Trigonal Ta4TiSSe9 from first principles

Ta4TiSSe9 was built from Ta4MoSSe9 (R3m; itself a constructed crystal) by replacing Mo by Ti.

How was it computed?
r2SCAN+rVV10: meta-GGA DFT, gave the structure
rVV10: plane-wave DFT, relaxed for itself

Computing times, on virtual CPUs of a shared AMD EPYC server
Method | k-points | One run
r2SCAN+rVV10 | 9×9×9 | 4.9 min on 6 CPUs
rVV10 | 9×9×9 | 5.3 min on 2 CPUs
One run is the wall time to compute the 15-atom cell from scratch, at fixed geometry with those k-points, plus any analysis of its bands, orbitals and charges, which differs between methods.

The formation energy's elemental references include the S8 molecule. The density of states is a broadened average over interpolated bands, and can be 20% or more from the value at the Fermi level itself.

Where are the atoms?
data_Ta4TiSSe9
_symmetry_space_group_name_H-M 'R3m'
_symmetry_Int_Tables_number 160
_cell_length_a 3.444
_cell_length_b 3.444
_cell_length_c 96.242
_cell_angle_alpha 90
_cell_angle_beta 90
_cell_angle_gamma 120
loop_
_atom_site_label
_atom_site_fract_x
_atom_site_fract_y
_atom_site_fract_z
S1 0 0 0.1156
Se1 0 0 0.1486
Se2 0 0 0.3154
Se3 0 0 0.3499
Se4 0 0 0.5149
Se5 0 0 0.5495
Se6 0 0 0.7159
Se7 0 0 0.7505
Se8 0 0 0.9157
Se9 0 0 0.9492
Ti1 0 0 0.5992
Ta1 0 0 0.9993
Ta2 0 0 0.1989
Ta3 0 0 0.3999
Ta4 0 0 0.7977

What does the calculation predict?
Property | r2SCAN+rVV10 | rVV10
Formation energy (eV/atom) | −1.009 | −0.816
Volume per atom (Å³) | 21.97 | 22.57
Density of states within 0.4 eV of E_F (states/eV per atom) | 0.59 | 0.65

It has no band gap in r2SCAN+rVV10, and the states at the Fermi level are mainly Ta d.